Relaxed point defects in Sc3IrO6 (R-3)

Each is one defect in a periodic cell, named by the atoms that it adds and removes. Nearby atoms may have rearranged, and its site needn't be the most stable one. Unless it was free, the lattice is the bulk crystal's, which may come from another functional.

One interstitial B atom (BIr8O48Sc24, charge -2, atomic moments summing to 0.9 μB), loosely relaxed in r2SCAN:
81
Lattice="0 0 -10.3668 -8.8506 5.1099 -3.4556 8.8506 5.1099 -3.4556" pbc="T T T"
Ir 0.024 10.182 -17.212
O 0.638 8.714 -15.928
Sc -1.28 8.463 -15.121
O 2.613 7.715 -14.565
O -5.167 4.199 -13.114
O -0.744 8.814 -13.074
Sc 5.262 5.515 -12.562
Sc 2.389 7.816 -12.567
O -1.508 5.303 -12.503
Sc -3.612 5.601 -12.474
O 1.01 6.235 -12.471
O 0.548 3.646 -12.413
O 7.34 5.264 -12.44
B 0.354 9.496 -12.308
O -2.82 7.445 -11.828
Sc -1.408 3.41 -11.65
Sc -6.657 4.698 -11.683
Sc 2.195 4.673 -11.731
O 3.532 6.31 -11.732
O -5.378 6.395 -11.677
Sc -0.776 7.068 -11.74
O 0.837 8.481 -11.265
O 5.563 3.944 -11.078
O 2.66 2.647 -11.039
O -3.269 4.258 -10.974
Ir 4.415 7.664 -10.479
Ir -4.361 7.65 -10.421
O -7.297 4.752 -9.652
O 1.793 4.899 -9.727
O -0.753 6.815 -9.721
O -1.015 3.678 -9.629
Sc 5.756 4.266 -9.066
O 4.941 6.228 -9.147
O 2.889 7.895 -9.12
Sc 0.793 8.3 -9.14
Sc 2.25 2.828 -9.016
Sc -3.038 4.318 -9.022
O -3.849 6.286 -8.964
O 0.971 1.157 -8.937
Ir 0.025 5.164 -8.669
O -2.96 2.31 -8.442
O 3.865 3.927 -8.366
O -5.032 4.011 -8.368
Sc -0.838 2.058 -8.304
Sc 3.006 5.925 -8.348
Sc -5.796 5.977 -8.212
Sc -2.219 7.362 -8.237
O -0.941 8.998 -8.205
O 0.793 3.509 -7.673
O 1.03 6.726 -7.712
O 6.727 5.177 -7.58
O -1.764 5.326 -7.622
O -0.984 1.907 -6.382
O 3.224 5.874 -6.382
O -5.4 6.083 -6.191
O -2.573 7.517 -6.199
O 2.918 2.711 -5.737
O -3.496 3.795 -5.687
Sc 1.418 6.725 -5.672
Sc 0.668 3.026 -5.625
O 5.401 3.743 -5.573
Sc -2.173 5.435 -5.606
Sc 6.695 5.458 -5.573
Ir -4.389 7.601 -5.185
Ir 4.443 7.605 -5.224
Sc 3.602 4.516 -4.866
Sc -2.321 2.212 -4.833
O -1.005 3.946 -4.804
Sc -5.19 4.551 -4.766
O 1.509 4.838 -4.817
O -0.546 6.505 -4.809
O -7.258 4.855 -4.69
O 5.148 5.93 -4.174
Ir -0.213 0.773 -4.091
O -3.617 5.973 -4.15
O 1.434 1.912 -4.042
Ir 0.018 5.062 -3.454
O -2.557 2.433 -2.75
O 3.682 4.106 -2.793
Sc 1.34 1.659 -2.037
O -0.631 1.48 -1.119

One interstitial B atom (BIr8O48Sc24, atomic moments summing to 0.7 μB), loosely relaxed in r2SCAN:
81
Lattice="0 0 -10.3668 -8.8506 5.1099 -3.4556 8.8506 5.1099 -3.4556" pbc="T T T"
O 0.592 8.779 -15.946
Ir 4.403 7.661 -15.542
Sc -1.336 8.475 -15.129
O 2.604 7.812 -14.515
O -5.216 4.204 -13.113
O 3.677 4.172 -13.133
O -0.985 8.621 -13.069
O 0.597 3.656 -12.481
O -1.525 5.319 -12.514
O 7.32 5.282 -12.53
Sc -3.624 5.632 -12.5
Sc 5.229 5.582 -12.516
O 0.974 6.276 -12.494
Sc 2.284 7.946 -12.461
Ir 0.029 10.192 -12.096
Sc -1.376 3.409 -11.773
Sc -6.696 4.783 -11.672
Sc 2.191 4.755 -11.691
O -5.37 6.429 -11.682
O 3.491 6.393 -11.701
O -2.872 7.426 -11.684
Sc -0.749 7.087 -11.649
O 2.65 2.706 -11.082
O -3.399 4.054 -11.106
O 5.529 4.016 -11.046
O 0.86 8.389 -10.985
Ir 4.456 7.643 -10.404
Ir -4.411 7.654 -10.352
O -1.047 3.753 -9.793
O 1.829 4.932 -9.666
O -6.991 4.868 -9.619
O -0.784 6.712 -9.628
O 1.022 1.226 -9.17
Sc 2.311 2.863 -9.051
Sc -3.082 4.297 -9.087
Sc 5.84 4.235 -9.02
O -3.858 6.242 -8.988
O 5.019 6.194 -9.04
O 2.969 7.845 -8.986
Sc 0.839 8.111 -9.016
Sc -0.806 2.104 -8.6
Ir 0.024 5.092 -8.63
O -2.99 2.351 -8.509
O 3.896 3.965 -8.271
O -0.941 8.964 -8.28
O -4.994 3.989 -8.236
Sc -5.783 5.931 -8.212
Sc 3.086 5.913 -8.237
Sc -2.245 7.318 -8.22
O 0.825 3.424 -7.644
O -1.801 5.249 -7.623
O 7.07 5.281 -7.596
O 1.081 6.541 -7.591
Ir 0.013 10.185 -6.954
O -1.384 2.183 -6.605
B -0.575 1.141 -6.5
O -5.461 6.191 -6.196
O 3.399 6.155 -6.21
O -2.577 7.482 -6.194
O 2.905 2.752 -5.55
Sc 0.853 3.107 -5.592
O -3.501 3.789 -5.576
O 5.391 3.76 -5.554
Sc -2.144 5.4 -5.599
Sc 6.694 5.409 -5.572
Sc 1.395 6.819 -5.578
Ir -4.39 7.654 -5.177
O -7.32 4.87 -4.851
O -0.938 3.836 -4.782
Sc -5.229 4.598 -4.773
Sc 3.649 4.586 -4.783
O 1.551 4.878 -4.817
O -0.551 6.508 -4.824
Sc -2.364 2.253 -4.726
O 1.057 1.47 -4.157
O -3.639 6.001 -4.155
O 5.187 6.003 -4.177
Ir 0.018 5.079 -3.469
O -2.655 2.383 -2.737
Sc 1.381 1.707 -2.124
O -0.581 1.432 -1.353

One interstitial B atom (BIr8O48Sc24, charge +2, atomic moments summing to 0.9 μB), loosely relaxed in r2SCAN:
81
Lattice="0 0 -10.3668 -8.8506 5.1099 -3.4556 8.8506 5.1099 -3.4556" pbc="T T T"
Ir -0.004 10.214 -17.155
O 0.589 8.76 -15.86
Sc -1.402 8.276 -15.333
O 2.656 7.847 -14.501
O -1.039 9.287 -13.425
O -5.177 4.177 -13.103
O 3.66 4.19 -13.108
O 0.925 6.298 -12.576
O 0.588 3.657 -12.472
O -1.516 5.306 -12.543
Sc -3.594 5.638 -12.544
Sc 5.173 5.639 -12.459
Sc 2.259 8.009 -12.477
O 7.459 5.356 -12.059
Sc -1.388 3.397 -11.781
O -2.767 7.48 -11.796
Sc -6.63 4.793 -11.659
Sc 2.158 4.778 -11.704
O 3.464 6.443 -11.733
O -5.324 6.464 -11.745
Sc -0.74 7.041 -11.585
O 5.488 3.978 -11.095
O -3.387 4.056 -11.131
O 2.628 2.727 -11.041
O 0.798 8.346 -11.014
B 7.726 5.388 -10.657
Ir -4.347 7.676 -10.403
O -1.067 3.85 -9.813
O 1.826 4.964 -9.664
O -6.983 4.988 -9.635
O -0.77 6.718 -9.624
Sc -3.124 4.31 -9.128
O 0.948 1.269 -8.977
Sc 2.309 2.892 -9.034
Sc 5.712 4.277 -9.021
O -3.845 6.246 -9.044
O 4.993 6.215 -9.044
O 2.922 7.88 -9.029
Sc 0.822 8.156 -9.001
Ir 0.029 5.131 -8.621
Sc -0.75 2.393 -8.474
O -2.914 2.393 -8.418
Sc -2.263 7.317 -8.256
O -5.01 4.001 -8.241
O 3.85 4.006 -8.244
Sc -5.764 5.968 -8.191
Sc 3.059 5.964 -8.223
O -0.935 8.962 -8.143
O 0.79 3.482 -7.579
O -1.807 5.222 -7.648
O 7.069 5.274 -7.615
O 1.075 6.58 -7.57
Ir -4.405 2.549 -6.946
O -1.14 1.509 -6.606
O -2.685 7.41 -6.264
O 3.408 6.159 -6.196
O -5.498 6.111 -6.149
O 2.991 2.77 -5.613
O -3.489 3.727 -5.555
O 5.43 3.781 -5.586
Sc -2.17 5.306 -5.638
Sc 6.741 5.417 -5.571
Sc 0.934 3.111 -5.548
Sc 1.444 6.817 -5.55
Ir -4.448 7.627 -5.182
Ir 4.448 7.644 -5.172
Ir 0.137 0.105 -5.024
O -0.924 3.764 -4.899
Sc -2.273 2.17 -4.768
Sc -5.222 4.564 -4.75
Sc 3.701 4.598 -4.769
O 1.595 4.881 -4.793
O -0.573 6.464 -4.837
O -7.389 4.877 -4.692
O -3.638 5.983 -4.194
O 1.157 1.625 -4.081
O 5.253 5.991 -4.12
Ir 0.009 5.03 -3.504
O -2.618 2.346 -2.774
Sc 1.38 1.708 -2.059
O -0.58 1.442 -1.226

One interstitial N atom (Ir8NO48Sc24, charge -3), loosely relaxed in r2SCAN:
81
Lattice="0 0 -10.3668 -8.8506 5.1099 -3.4556 8.8506 5.1099 -3.4556" pbc="T T T"
O 0.657 8.882 -15.85
Ir 4.412 7.656 -15.5
Sc -1.363 8.435 -15.258
O 2.598 7.806 -14.479
N -0.716 6.753 -14.383
Ir -8.834 5.1 -13.791
Ir 0.03 5.042 -13.691
O -1.118 9.04 -13.157
O -5.155 4.198 -13.077
O 3.609 4.21 -13.113
O 7.309 5.359 -12.473
Sc -3.595 5.625 -12.461
Sc 5.231 5.594 -12.476
Sc 2.288 7.945 -12.475
O 0.64 3.54 -12.387
O -1.516 5.234 -12.373
O 1.024 6.237 -12.359
Sc -0.803 7.229 -12.104
Ir 4.269 2.562 -12.004
O -5.331 6.443 -11.661
O 3.51 6.438 -11.672
O -2.862 7.487 -11.746
Sc -1.355 3.343 -11.642
Sc 2.188 4.688 -11.621
Sc -6.629 4.763 -11.624
O 0.739 8.574 -11.147
O -3.388 4.033 -11.024
O 5.356 4.049 -11.036
O 2.484 2.609 -10.901
Ir -4.355 7.662 -10.314
O -0.724 6.728 -9.671
O -1.02 3.574 -9.643
O 1.878 4.925 -9.616
O -7.017 4.987 -9.616
Sc 5.79 4.319 -9.052
Sc 0.793 8.089 -9.111
Sc -3.044 4.27 -9.003
O 5.041 6.272 -9.004
O 2.928 7.886 -9.031
O 0.944 1.2 -8.928
Sc 2.262 2.871 -8.926
O -3.788 6.245 -8.939
Ir 0.031 5.085 -8.634
O -2.896 2.319 -8.269
O -5.004 3.99 -8.255
O -0.891 9.038 -8.313
Sc -0.805 2.041 -8.193
O 3.876 3.99 -8.19
Sc -5.75 5.969 -8.2
Sc 3.114 5.958 -8.19
Sc -2.081 7.273 -8.074
O 1.216 6.518 -7.701
O -1.801 5.093 -7.604
O 7.043 5.336 -7.59
O 0.783 3.45 -7.54
Ir -4.39 2.583 -6.896
O -0.763 7.004 -6.456
O -0.777 1.723 -6.153
O -5.499 6.135 -6.165
O 3.422 6.179 -6.183
O -2.946 7.556 -6.151
Sc 6.668 5.403 -5.584
Sc 1.063 6.83 -5.597
O 2.934 2.78 -5.543
Sc 0.81 3.083 -5.516
O -3.455 3.822 -5.525
O 5.403 3.759 -5.491
Sc -2.008 5.629 -5.484
Ir 0.012 0.088 -5.146
Sc 3.619 4.628 -4.772
O -7.309 4.81 -4.753
O 1.507 4.923 -4.791
Sc -2.261 2.301 -4.742
O -0.941 3.92 -4.74
Sc -5.198 4.588 -4.741
O 1.112 1.534 -4.1
O -3.741 6.046 -4.093
O 5.185 6.006 -4.126
O -2.636 2.4 -2.715
Sc 1.37 1.63 -2.052
O -0.61 1.379 -1.341

One interstitial N atom (Ir8NO48Sc24, charge -1), loosely relaxed in r2SCAN:
81
Lattice="0 0 -10.3668 -8.8506 5.1099 -3.4556 8.8506 5.1099 -3.4556" pbc="T T T"
O 0.584 8.796 -15.947
Ir 4.387 7.665 -15.523
Sc -1.35 8.525 -15.142
O 2.582 7.794 -14.505
Ir 0 5.142 -13.785
O -5.21 4.218 -13.099
O 3.653 4.188 -13.135
O -0.999 8.685 -13.117
O 7.287 5.297 -12.569
O 0.571 3.689 -12.456
Sc -3.62 5.648 -12.463
Sc 5.22 5.602 -12.53
O -1.529 5.335 -12.425
O 0.982 6.327 -12.434
Sc 2.296 7.962 -12.444
Ir 4.439 2.57 -12.081
Ir 0.099 10.114 -12.069
Sc -1.375 3.405 -11.687
Sc -6.701 4.789 -11.678
Sc 2.177 4.777 -11.683
O -5.384 6.444 -11.699
O 3.502 6.404 -11.677
Sc -0.761 7.153 -11.653
O -2.882 7.482 -11.705
O 2.628 2.728 -11.08
O -3.411 4.049 -11.059
O 5.501 4.053 -11.049
O 0.844 8.426 -10.945
Ir 4.434 7.656 -10.352
O -1.054 3.672 -9.702
O 1.803 4.962 -9.67
O -6.942 4.838 -9.625
O -0.832 6.763 -9.636
O 1.01 1.224 -9.156
Sc 2.266 2.876 -9.048
Sc -3.063 4.279 -9.031
Sc 5.839 4.293 -9.032
O -3.87 6.242 -9
O 4.983 6.223 -8.976
Sc 0.804 8.141 -8.979
O 2.936 7.869 -8.942
Ir -0.01 5.124 -8.645
O -2.958 2.331 -8.364
Sc -0.799 2.009 -8.347
O 3.875 3.979 -8.284
O -0.977 8.995 -8.282
O -4.984 3.993 -8.207
Sc 3.045 5.921 -8.22
Sc -5.813 5.964 -8.226
Sc -2.283 7.341 -8.231
O 0.807 3.51 -7.68
O -1.817 5.278 -7.598
O 7.106 5.337 -7.639
O 1.04 6.569 -7.579
Ir -0.001 10.209 -6.96
Ir 4.418 2.558 -6.911
N -0.123 1.2 -6.563
O -1.204 2.228 -6.34
O -5.465 6.212 -6.197
O 3.371 6.165 -6.196
O -2.605 7.515 -6.198
Sc 0.67 3.036 -5.659
O 2.862 2.758 -5.583
O -3.523 3.831 -5.563
O 5.359 3.782 -5.569
Sc 6.673 5.427 -5.601
Sc -2.175 5.455 -5.572
Sc 1.36 6.808 -5.553
Sc -5.253 4.634 -4.755
Sc 3.575 4.569 -4.793
O -7.323 4.907 -4.846
O 1.497 4.885 -4.799
O -0.59 6.556 -4.791
Sc -2.395 2.313 -4.691
O -1.002 3.946 -4.676
O 1.05 1.468 -4.15
O 5.161 6.007 -4.177
O -3.662 6.037 -4.122
O -2.659 2.396 -2.69
Sc 1.361 1.733 -2.148
O -0.589 1.43 -1.38

One interstitial N atom (Ir8NO48Sc24, charge +1), loosely relaxed in r2SCAN:
81
Lattice="0 0 -10.3668 -8.8506 5.1099 -3.4556 8.8506 5.1099 -3.4556" pbc="T T T"
O 0.579 8.805 -15.936
Ir 4.395 7.667 -15.518
Sc -1.361 8.502 -15.146
O 2.594 7.815 -14.501
Ir 0.006 5.137 -13.794
O -5.205 4.205 -13.114
O 3.664 4.206 -13.122
O -0.996 8.628 -13.074
O 0.581 3.685 -12.471
O -1.538 5.318 -12.468
O 7.305 5.307 -12.548
Sc -3.634 5.631 -12.48
Sc 5.226 5.609 -12.507
Sc 2.278 7.956 -12.464
O 0.97 6.322 -12.421
Ir 4.438 2.573 -12.088
Ir 0.031 10.148 -12.15
Sc -1.371 3.4 -11.704
Sc -6.679 4.78 -11.697
Sc 2.185 4.772 -11.67
O -5.382 6.438 -11.683
O 3.495 6.423 -11.673
O -2.893 7.448 -11.674
Sc -0.798 7.086 -11.637
O 2.627 2.713 -11.08
O -3.399 4.048 -11.064
O 5.507 4.041 -11.037
O 0.772 8.578 -10.995
O -1.044 3.694 -9.721
O -7.003 4.865 -9.641
O 1.81 4.938 -9.648
O -0.752 6.727 -9.625
O 0.99 1.234 -9.123
Sc 2.284 2.873 -9.045
Sc -3.072 4.283 -9.042
Sc 5.794 4.261 -9.016
O -3.85 6.243 -8.997
O 4.997 6.226 -8.992
O 2.93 7.88 -8.985
Sc 0.825 8.159 -9
Ir 0.011 5.096 -8.608
Sc -0.799 2.08 -8.441
O -2.925 2.34 -8.348
O 3.865 3.984 -8.254
O -0.951 8.988 -8.279
O -5.001 3.986 -8.227
Sc 3.051 5.937 -8.219
Sc -5.776 5.953 -8.237
Sc -2.252 7.334 -8.225
O 7.104 5.316 -7.656
O 0.806 3.43 -7.606
O -1.811 5.269 -7.6
O 1.051 6.574 -7.585
Ir -4.405 2.555 -6.904
Ir 4.416 2.557 -6.891
Ir 0.004 10.214 -6.949
N -0.469 1.03 -6.577
O -1.166 2.163 -6.306
O -5.483 6.232 -6.224
O 3.379 6.179 -6.197
O -2.602 7.521 -6.202
Sc 0.815 3.171 -5.562
O -3.52 3.836 -5.566
O 5.381 3.777 -5.562
Sc 6.688 5.416 -5.586
Sc -2.175 5.465 -5.58
Sc 1.37 6.843 -5.57
O 2.876 2.779 -5.541
Sc -5.253 4.649 -4.767
Sc 3.64 4.608 -4.774
O -7.324 4.916 -4.841
O 1.533 4.917 -4.783
O -0.575 6.551 -4.799
Sc -2.439 2.342 -4.653
O -0.99 3.93 -4.713
O 0.996 1.445 -4.22
O 5.188 6.018 -4.162
O -3.67 6.038 -4.135
O -2.66 2.382 -2.684
Sc 1.362 1.737 -2.155
O -0.577 1.433 -1.377

One interstitial N atom (Ir8NO48Sc24, charge -2, atomic moments summing to 0.8 μB), loosely relaxed in r2SCAN:
81
Lattice="0 0 -10.3668 -8.8506 5.1099 -3.4556 8.8506 5.1099 -3.4556" pbc="T T T"
O 0.668 8.881 -15.862
Ir 4.407 7.658 -15.511
Sc -1.352 8.439 -15.277
N -0.647 6.654 -14.577
O 2.6 7.806 -14.483
Ir -8.835 5.114 -13.785
Ir 0.005 5.099 -13.724
O -5.155 4.205 -13.088
O 3.597 4.209 -13.1
O -1.06 8.837 -13.095
O 7.31 5.346 -12.461
Sc -3.6 5.632 -12.474
Sc 5.218 5.596 -12.47
Sc 2.264 7.965 -12.48
O 0.597 3.606 -12.406
O -1.503 5.291 -12.36
O 0.966 6.278 -12.356
Ir 4.279 2.566 -12.004
Sc -1.374 3.355 -11.651
O -5.332 6.448 -11.667
O 3.486 6.444 -11.674
Sc -0.796 7.199 -11.712
O -2.872 7.466 -11.689
Sc 2.172 4.719 -11.625
Sc -6.623 4.768 -11.626
O 0.775 8.587 -11.058
O -3.391 4.041 -11.044
O 5.401 4.038 -11.043
O 2.474 2.646 -10.931
Ir -4.378 7.665 -10.303
O -1.037 3.585 -9.653
O -0.719 6.755 -9.667
O 1.875 4.93 -9.621
O -7.023 4.973 -9.613
Sc 5.829 4.28 -9.058
Sc -3.067 4.267 -9.018
O 5.066 6.252 -9.023
O 2.954 7.902 -8.997
Sc 0.842 8.141 -9.029
O 0.949 1.208 -8.932
Sc 2.266 2.875 -8.944
O -3.799 6.251 -8.93
Ir 0.029 5.084 -8.65
O -2.905 2.319 -8.28
O -0.902 9.048 -8.302
Sc -0.811 2.04 -8.209
O -5.016 3.988 -8.249
O 3.894 3.984 -8.208
Sc 3.141 5.95 -8.207
Sc -5.763 5.969 -8.198
Sc -2.11 7.298 -8.059
O 1.226 6.508 -7.73
O 0.765 3.466 -7.565
O -1.808 5.107 -7.634
O 7.046 5.3 -7.585
Ir -4.391 2.576 -6.898
O -0.742 7.003 -6.452
O -0.767 1.682 -6.169
O -5.514 6.162 -6.168
O 3.389 6.18 -6.182
O -2.937 7.546 -6.153
Sc 1.144 6.835 -5.65
Sc 6.661 5.41 -5.576
Sc -2.049 5.574 -5.562
O 2.911 2.785 -5.529
Sc 0.81 3.067 -5.548
O -3.438 3.816 -5.544
O 5.391 3.76 -5.48
Ir 0.009 0.036 -5.146
Sc 3.612 4.628 -4.76
O 1.489 4.911 -4.778
Sc -2.252 2.274 -4.75
O -0.926 3.91 -4.734
Sc -5.184 4.609 -4.747
O -7.301 4.856 -4.745
O 1.067 1.52 -4.117
O -3.708 6.045 -4.109
O 5.174 6.011 -4.122
O -2.638 2.4 -2.729
Sc 1.35 1.668 -2.069
O -0.613 1.401 -1.334

One interstitial N atom (Ir18NO108Sc54, atomic moments summing to 0.8 μB), loosely relaxed in r2SCAN:
181
Lattice="4.4253 -7.6649 10.3668 -8.8506 0 10.3668 -4.4253 -7.6649 -10.3668" pbc="T T T"
N -4.667 -6.49 -6.554
Ir -4.345 -7.732 -5.205
O -6.175 -7.433 -4.197
O -3.379 -6.214 -4.167
O -3.635 -9.393 -4.088
O -1.519 -9.999 -2.091
Sc -3.622 -9.719 -2.097
O -7.893 -8.992 -2.121
Sc -6.577 -7.343 -2.134
Sc -3.051 -5.948 -2.134
O -3.842 -3.988 -2.092
Sc -1.372 -11.934 -1.366
O -4.997 -6.232 -1.356
O -0.948 -1.24 -1.379
Sc -6.69 -10.546 -1.318
O -5.38 -8.878 -1.347
Sc -9.648 -8.177 -1.331
Sc -0.803 -8.168 -1.325
O -2.898 -7.869 -1.349
Sc -5.776 -4.266 -1.288
Sc -2.247 -2.888 -1.322
O -3.39 -11.305 -0.707
O -8.078 -6.761 -0.697
O -1.805 -4.957 -0.697
Ir -4.428 -7.658 0.004
O -1.035 -11.642 0.635
O -7.046 -10.375 0.699
O -9.626 -8.571 0.699
O -0.778 -8.552 0.696
O -5.458 -4.03 0.723
O -2.607 -2.716 0.707
Sc -3.062 -11.044 1.31
Sc -8.049 -7.152 1.329
Sc -2.168 -4.782 1.329
O -3.854 -9.085 1.356
O -5.955 -7.448 1.36
O -3.48 -6.441 1.356
Ir -8.855 -10.22 1.724
Ir 0.005 -10.197 1.715
Ir -4.411 -2.55 1.745
Sc -0.801 -13.267 1.942
O -2.956 -12.984 1.971
O -5.015 -11.336 2.095
Sc -5.801 -9.378 2.132
Sc -11.111 -7.985 2.119
Sc -2.258 -7.988 2.13
O -9.799 -6.331 2.115
O -0.951 -6.325 2.102
Sc -5.226 -5.621 2.143
O -7.32 -5.321 2.109
O -0.575 -3.68 2.101
Sc -1.358 -1.716 2.13
O 0.786 -11.841 2.71
O -10.661 -10.077 2.749
O -1.806 -10.049 2.748
O -8.09 -11.864 2.754
O -7.815 -8.732 2.756
O 1.041 -8.727 2.763
O -3.65 -4.2 2.766
O -6.225 -2.394 2.763
O -3.352 -1.069 2.779
Ir -4.425 -12.773 3.431
Ir -8.854 -5.109 3.459
Ir 0.001 -5.115 3.455
O -1.255 -13.185 3.978
O -5.475 -9.139 4.155
O -11.395 -7.917 4.175
O -2.619 -7.824 4.156
O -5.187 -6.019 4.161
O -0.992 -1.536 4.181
Sc 0.756 -12.245 4.737
O -3.873 -14.206 4.811
O -5.938 -12.558 4.804
Sc -8.04 -12.274 4.773
O -3.516 -11.513 4.783
Sc -10.996 -9.93 4.793
Sc -2.168 -9.887 4.772
Sc -7.485 -8.501 4.778
Sc 1.362 -8.512 4.785
O -8.266 -6.539 4.811
O 0.577 -6.549 4.809
O -10.405 -4.906 4.794
O -1.527 -4.912 4.813
Sc -3.618 -4.594 4.788
O -7.903 -3.897 4.816
O 0.961 -3.917 4.81
Sc -6.595 -2.233 4.784
Sc -3.039 -0.829 4.794
Ir -4.424 -7.664 5.189
O 1.509 -10.448 5.548
Sc -5.805 -14.498 5.585
O -9.78 -11.463 5.571
O -0.973 -11.428 5.64
Sc -5.243 -10.705 5.595
O -7.326 -10.436 5.55
O -9.413 -8.796 5.575
O -0.584 -8.795 5.565
Sc -10.204 -6.828 5.583
Sc -1.372 -6.836 5.59
Sc 2.178 -5.458 5.584
Sc -6.675 -5.438 5.589
O -5.371 -3.774 5.558
Sc -9.666 -3.082 5.577
Sc -0.785 -3.111 5.615
O -2.883 -2.76 5.56
O -4.995 -1.127 5.551
Sc -2.412 -13.019 5.691
O -7.805 -13.847 6.208
O -3.653 -9.306 6.222
O -6.234 -7.509 6.214
O 2.614 -7.522 6.212
O -3.385 -6.176 6.216
O -8.088 -1.655 6.204
Ir -8.843 -10.225 6.917
Ir 0.003 -10.213 6.935
Ir -4.419 -2.556 6.906
O -5.457 -14.255 7.61
O -5.183 -11.129 7.615
O -9.891 -6.593 7.606
O -1.05 -6.607 7.609
O -7.041 -5.269 7.609
O 1.791 -5.283 7.601
O -9.622 -3.48 7.599
O -0.792 -3.474 7.635
O -2.619 -12.933 7.687
Sc -7.475 -13.611 8.236
Sc -3.619 -9.707 8.248
Sc -6.595 -7.337 8.238
Sc 2.249 -7.349 8.237
Sc -3.056 -5.949 8.24
Sc -8.047 -2.059 8.221
O -8.263 -11.655 8.264
O -1.525 -10.015 8.288
O -7.904 -8.996 8.265
O 0.957 -9.002 8.296
O -3.847 -3.984 8.267
O -5.947 -2.348 8.262
Ir -8.849 -5.112 8.638
Ir -0.012 -5.121 8.639
Ir -4.431 -12.771 8.662
O -9.431 -13.906 8.991
Sc -6.682 -10.541 9.04
O -5.371 -8.88 9.01
Sc -0.802 -8.179 9.044
O -2.897 -7.876 9.018
O -5.005 -6.236 9.014
Sc -5.794 -4.274 9.042
O -7.315 -0.221 8.982
O -6.241 -12.599 9.658
O -3.381 -11.288 9.687
O -8.078 -6.752 9.669
O 0.757 -6.763 9.658
O -1.815 -4.954 9.674
O -7.807 -3.626 9.665
Ir -8.846 -0.017 10.325
Ir -4.427 -7.665 10.37
O -7.036 -10.359 11.058
O -0.771 -8.585 11.07
O -5.466 -4.044 11.062
O -7.848 -14.1 11.59
Sc -6.581 -12.445 11.682
Sc -3.056 -11.052 11.706
O -3.847 -9.092 11.728
O -5.956 -7.453 11.723
O 2.879 -7.474 11.654
Sc -8.051 -7.153 11.692
Sc 0.792 -7.168 11.676
O -3.482 -6.448 11.725
Sc -2.174 -4.785 11.694
Sc -7.479 -3.395 11.69
O -8.268 -1.426 11.71
O -4.996 -11.34 12.473
Sc -5.798 -9.381 12.5
Sc -2.259 -7.993 12.5
O -0.959 -6.337 12.469
Sc -5.232 -5.622 12.495
O -7.325 -5.323 12.465
O -5.473 -9.159 14.527
O -2.62 -7.831 14.523
O -5.187 -6.027 14.516
Ir -4.428 -7.672 15.55
